Relaxed structures from a DFT study of B on C's site next to O on C's site in SiC (P63mc); 4H polytype, on the C site with 4 Si at 1.89 Å

They can include metastable forms, forms that only their symmetry keeps from distorting, and reference structures, such as a clean host or a free molecule. Many lattices were held, and may come from another functional. Learned potentials proposed many of the starting structures, and made any amorphous part.

A supercell with the defect (1 B, 78 C, 1 O and 80 Si atoms, charge -1), relaxed in r2SCAN:
160
Lattice="-6.1558 10.6622 0 7.6948 -2.6655 -10.0772 -12.3116 -5.3311 0" pbc="T T T"
Si -6.146 -5.319 -10.075
Si -7.691 -2.659 -10.074
Si 4.621 -2.669 -10.075
Si -4.6 -2.636 -10.07
Si -6.148 -0.002 -10.06
Si -4.602 2.657 -10.053
Si 1.531 2.666 -10.071
Si -3.076 5.314 -10.07
Si -0.008 5.314 -10.069
Si 3.074 5.33 -10.074
O -2.589 -0.364 -8.63
C -6.136 -5.293 -8.188
C -3.089 -5.303 -8.193
C -7.686 -2.653 -8.188
C -1.489 -2.726 -8.205
C 1.561 -2.68 -8.189
C 4.623 -2.659 -8.187
C -4.575 -2.533 -8.175
C -9.263 0.003 -8.187
C -6.226 0.035 -8.186
C 0.093 -0.04 -8.205
C 3.109 0 -8.189
B -1.652 2.527 -8.164
C -10.792 2.673 -8.191
C -7.748 2.687 -8.192
C -4.711 2.698 -8.179
C 1.55 2.654 -8.186
C -6.158 5.322 -8.191
C -3.094 5.339 -8.184
C -0.021 5.318 -8.184
Si -4.618 -6.206 -7.565
Si 0.028 -3.584 -7.562
Si -6.121 -3.493 -7.559
Si -3.074 -3.514 -7.566
Si -1.392 -0.969 -7.641
Si -7.721 -0.88 -7.56
Si 1.589 -0.908 -7.562
Si 4.64 -0.875 -7.559
Si -0.005 1.74 -7.552
Si -9.264 1.781 -7.564
Si -6.218 1.808 -7.563
Si 3.086 1.78 -7.56
Si -4.627 4.443 -7.553
Si -1.581 4.386 -7.555
Si 1.514 4.429 -7.563
Si -7.71 4.461 -7.564
Si -3.069 7.099 -7.558
Si -0.011 7.095 -7.563
Si -4.636 -0.661 -7.466
Si -3.305 1.68 -7.446
C -7.693 -6.219 -5.664
C -9.233 -3.555 -5.663
C -6.154 -3.549 -5.663
C -3.086 -3.54 -5.673
C -10.785 -0.895 -5.666
C -7.705 -0.888 -5.666
C -1.568 -0.868 -5.74
C 1.541 -0.893 -5.665
C -12.318 1.774 -5.668
C -9.244 1.777 -5.67
C -6.172 1.782 -5.665
C -10.775 4.446 -5.671
C -4.627 4.449 -5.654
C -7.702 4.451 -5.67
C -6.157 7.114 -5.666
C -3.077 7.11 -5.657
C -4.649 -0.886 -5.598
C -3.122 1.791 -5.566
C 0.007 1.767 -5.641
C -1.554 4.45 -5.647
Si -1.548 -2.652 -5.063
Si -9.243 -0.006 -5.054
Si -0.007 0.004 -5.056
Si -10.781 2.666 -5.053
Si -7.701 2.668 -5.053
Si -9.238 5.345 -5.053
Si -6.156 -5.331 -5.042
Si -7.695 -2.665 -5.042
Si -4.625 -2.66 -5.029
Si -6.177 0.008 -5.022
Si -3.101 0.011 -5.025
Si 3.078 0 -5.04
Si -13.849 2.666 -5.037
Si -4.641 2.677 -5.008
Si -1.549 2.667 -5.044
Si 1.533 2.659 -5.038
Si -6.161 5.336 -5.039
Si -3.08 5.331 -5.032
Si -0.017 5.323 -5.05
Si -4.615 7.996 -5.036
C -9.235 -5.334 -3.151
C -7.689 -2.675 -3.154
C -12.319 -0.005 -3.166
C -9.225 -0.013 -3.171
C -0.008 -0.009 -3.159
C -10.768 2.656 -3.167
C -7.683 2.661 -3.174
C -9.236 5.338 -3.174
C -6.158 5.333 -3.153
C -7.696 8.005 -3.169
C -10.772 -2.666 -3.148
C -4.615 -2.671 -3.146
C -6.16 0 -3.139
C -3.072 -0.009 -3.135
C -13.844 2.667 -3.14
C -4.627 2.671 -3.127
C -1.535 2.665 -3.141
C -12.311 5.319 -3.15
C -3.081 5.333 -3.141
C -4.617 7.995 -3.147
Si -10.769 0.859 -2.565
Si -9.212 3.556 -2.571
Si -7.692 -4.452 -2.517
Si -10.779 -4.446 -2.526
Si -12.312 -1.774 -2.516
Si -9.227 -1.789 -2.527
Si -6.152 -1.783 -2.517
Si -3.077 -1.783 -2.512
Si -13.849 0.887 -2.517
Si -7.694 0.887 -2.525
Si -4.615 0.888 -2.514
Si -1.538 0.889 -2.515
Si -12.296 3.543 -2.508
Si -15.389 3.553 -2.515
Si -6.156 3.558 -2.515
Si -3.075 3.554 -2.514
Si -10.776 6.217 -2.52
Si -7.696 6.223 -2.528
Si -4.619 6.218 -2.513
Si -6.159 8.883 -2.52
C -10.751 0.835 -0.701
C -9.18 3.541 -0.717
C -10.78 -4.442 -0.63
C -12.305 -1.759 -0.615
C -9.219 -1.8 -0.636
C -6.151 -1.786 -0.624
C -13.844 0.894 -0.622
C -7.683 0.879 -0.632
C -4.61 0.886 -0.621
C -1.537 0.895 -0.62
C -12.252 3.518 -0.573
C -15.383 3.555 -0.622
C -6.138 3.556 -0.627
C -3.068 3.559 -0.62
C -13.846 6.198 -0.625
C -10.784 6.214 -0.646
C -7.696 6.216 -0.642
C -4.617 6.22 -0.62
C -9.233 8.879 -0.618
C -6.161 8.882 -0.624
Si -10.65 2.595 -0.153
Si -10.772 -2.661 -0.004
Si -7.684 -2.683 0
Si -9.213 -0.03 -0.022
Si -6.146 -0.011 0
Si -0.006 -0.002 0
Si -7.665 2.661 -0.016
Si -4.604 2.667 0
Si -15.398 5.333 -0.001
Si -9.25 5.299 -0.009
